Relaxed crystal structures

TlCuThSe3 (Cmcm), relaxed in r2SCAN+rVV10:
{"group": "Cmcm", "cell": {"a": 4.173, "b": 14.232, "c": 10.887}, "sites": [["Tl", "4c", 0, 0.2517, 0.25], ["Th", "4a", 0, 0, 0], ["Cu", "4c", 0, 0.5343, 0.25], ["Se", "4c", 0, 0.9328, 0.25], ["Se", "8f", 0, 0.367, 0.5664]]}

BaYCuTe3 (Cmcm), relaxed in r2SCAN+rVV10:
{"group": "Cmcm", "cell": {"a": 4.412, "b": 14.794, "c": 11.35}, "sites": [["Ba", "4c", 0, 0.2508, 0.25], ["Y", "4a", 0, 0, 0], ["Cu", "4c", 0, 0.5331, 0.25], ["Te", "4c", 0, 0.9305, 0.25], ["Te", "8f", 0, 0.3626, 0.5613]]}

TlCuThTeSe2 (Cmcm), relaxed in r2SCAN+rVV10:
{"group": "Cmcm", "cell": {"a": 4.229, "b": 14.734, "c": 11.325}, "sites": [["Tl", "4c", 0, 0.2301, 0.25], ["Th", "4a", 0, 0, 0], ["Cu", "4c", 0, 0.5255, 0.25], ["Te", "4c", 0, 0.9146, 0.25], ["Se", "8f", 0, 0.377, 0.5739]]}

TlCuThTe2Se (Cmcm), relaxed in r2SCAN+rVV10:
{"group": "Cmcm", "cell": {"a": 4.299, "b": 15.071, "c": 11.004}, "sites": [["Tl", "4c", 0, 0.2676, 0.25], ["Th", "4a", 0, 0, 0], ["Cu", "4c", 0, 0.5334, 0.25], ["Se", "4c", 0, 0.9413, 0.25], ["Te", "8f", 0, 0.3577, 0.5648]]}

PbYCuS3 (Cmcm), relaxed in r2SCAN+rVV10:
{"group": "Cmcm", "cell": {"a": 3.901, "b": 12.89, "c": 10.185}, "sites": [["Pb", "4c", 0, 0.2476, 0.25], ["Y", "4a", 0, 0, 0], ["Cu", "4c", 0, 0.5311, 0.25], ["S", "4c", 0, 0.9248, 0.25], ["S", "8f", 0, 0.3615, 0.5684]]}

PbLuCuS3 (Cmcm), relaxed in r2SCAN+rVV10:
{"group": "Cmcm", "cell": {"a": 3.853, "b": 12.883, "c": 9.966}, "sites": [["Pb", "4c", 0, 0.2489, 0.25], ["Lu", "4a", 0, 0, 0], ["Cu", "4c", 0, 0.5322, 0.25], ["S", "4c", 0, 0.9258, 0.25], ["S", "8f", 0, 0.3633, 0.5626]]}

PbLaCuS3 (Cmcm), relaxed in r2SCAN+rVV10:
{"group": "Cmcm", "cell": {"a": 4.022, "b": 12.792, "c": 10.845}, "sites": [["Pb", "4c", 0, 0.2459, 0.25], ["La", "4a", 0, 0, 0], ["Cu", "4c", 0, 0.531, 0.25], ["S", "4c", 0, 0.926, 0.25], ["S", "8f", 0, 0.3566, 0.5822]]}

LaCuMgSe3 (Cmcm), relaxed in r2SCAN+rVV10:
{"group": "Cmcm", "cell": {"a": 4.039, "b": 12.966, "c": 9.922}, "sites": [["La", "4c", 0, 0.2462, 0.25], ["Mg", "4a", 0, 0, 0], ["Cu", "4c", 0, 0.5254, 0.25], ["Se", "4c", 0, 0.9208, 0.25], ["Se", "8f", 0, 0.3581, 0.5586]]}

PbCuScS3 (Cmcm), relaxed in r2SCAN+rVV10:
{"group": "Cmcm", "cell": {"a": 3.787, "b": 12.836, "c": 9.701}, "sites": [["Pb", "4c", 0, 0.2501, 0.25], ["Sc", "4a", 0, 0, 0], ["Cu", "4c", 0, 0.5331, 0.25], ["S", "4c", 0, 0.9278, 0.25], ["S", "8f", 0, 0.3661, 0.5561]]}

SrCuThPS2 (Cmcm), relaxed in r2SCAN+rVV10:
{"group": "Cmcm", "cell": {"a": 4.054, "b": 12.877, "c": 10.602}, "sites": [["Sr", "4c", 0, 0.255, 0.25], ["Th", "4a", 0, 0, 0], ["Cu", "4c", 0, 0.5213, 0.25], ["P", "4c", 0, 0.9263, 0.25], ["S", "8f", 0, 0.3612, 0.5755]]}

PbLaCuSe2S (Cmcm), relaxed in r2SCAN+rVV10:
{"group": "Cmcm", "cell": {"a": 4.107, "b": 13.257, "c": 10.858}, "sites": [["Pb", "4c", 0, 0.2546, 0.25], ["La", "4a", 0, 0, 0], ["Cu", "4c", 0, 0.5277, 0.25], ["S", "4c", 0, 0.9306, 0.25], ["Se", "8f", 0, 0.351, 0.5787]]}

PbAcCuS3 (Cmcm), relaxed in r2SCAN:
{"group": "Cmcm", "cell": {"a": 4.117, "b": 12.781, "c": 11.365}, "sites": [["Pb", "4c", 0, 0.2448, 0.25], ["Ac", "4a", 0, 0, 0], ["Cu", "4c", 0, 0.5324, 0.25], ["S", "4c", 0, 0.9274, 0.25], ["S", "8f", 0, 0.3543, 0.5896]]}

YCuSnS3 (Cmcm), relaxed in r2SCAN:
{"group": "Cmcm", "cell": {"a": 3.881, "b": 12.822, "c": 10.235}, "sites": [["Sn", "4c", 0, 0.2431, 0.25], ["Y", "4a", 0, 0, 0], ["Cu", "4c", 0, 0.5281, 0.25], ["S", "4c", 0, 0.9206, 0.25], ["S", "8f", 0, 0.361, 0.5722]]}

TlCuHfS3 (Cmcm), relaxed in r2SCAN+rVV10:
{"group": "Cmcm", "cell": {"a": 3.682, "b": 14.019, "c": 9.719}, "sites": [["Tl", "4c", 0, 0.2573, 0.25], ["Hf", "4a", 0, 0, 0], ["Cu", "4c", 0, 0.5413, 0.25], ["S", "4c", 0, 0.9404, 0.25], ["S", "8f", 0, 0.377, 0.5478]]}
